Relaxed structures: Mn2ZrCSi

In Mn2ZrCSi, the spins of the Mn atoms were started parallel, alternating in sign from one plane of Mn to the next, or absent. Indices refer to the conventional cell of the ordered crystal (Cmcm). The atoms, the lattice and the sizes of the moments relaxed in each state.

Mn2ZrCSi (Cmcm), spins ferromagnetic, relaxed in PBEsol (Quantum ESPRESSO):
{"group": "Cmcm", "cell": {"a": 3.486, "b": 10.303, "c": 6.812}, "sites": [["C", "4a", 0, 0, 0], ["Mn", "8f", 0, 0.169, 0.559], ["Si", "4c", 0, 0.2622, 0.25], ["Zr", "4c", 0, 0.4575, 0.75]]}

Mn2ZrCSi (Cmcm), spins alternating (100) planes, relaxed in r2SCAN (VASP):
{"group": "Cmcm", "cell": {"a": 3.525, "b": 10.637, "c": 6.856}, "sites": [["C", "4a", 0, 0, 0], ["Mn", "8f", 0, 0.1663, 0.0635], ["Si", "4c", 0, 0.2562, 0.75], ["Zr", "4c", 0, 0.4629, 0.25]]}

Mn2ZrCSi (Cmcm), spins alternating (100) planes, relaxed in PBEsol (Quantum ESPRESSO):
{"group": "Cmcm", "cell": {"a": 3.607, "b": 10.166, "c": 6.624}, "sites": [["C", "4a", 0, 0, 0], ["Mn", "8f", 0, 0.1701, 0.065], ["Si", "4c", 0, 0.2643, 0.75], ["Zr", "4c", 0, 0.4543, 0.25]]}

Mn2ZrCSi (Cmcm), no spin, relaxed in r2SCAN (VASP) (doubtful):
{"group": "Cmcm", "cell": {"a": 3.653, "b": 10.239, "c": 6.599}, "sites": [["C", "4a", 0, 0, 0], ["Mn", "8f", 0, 0.1691, 0.5668], ["Si", "4c", 0, 0.2656, 0.25], ["Zr", "4c", 0, 0.4518, 0.75]]}

Mn2ZrCSi (Cmcm), no spin, relaxed in PBEsol (Quantum ESPRESSO):
{"group": "Cmcm", "cell": {"a": 3.608, "b": 10.166, "c": 6.623}, "sites": [["C", "4a", 0, 0, 0], ["Mn", "8f", 0, 0.1701, 0.5651], ["Si", "4c", 0, 0.2643, 0.25], ["Zr", "4c", 0, 0.4542, 0.75]]}
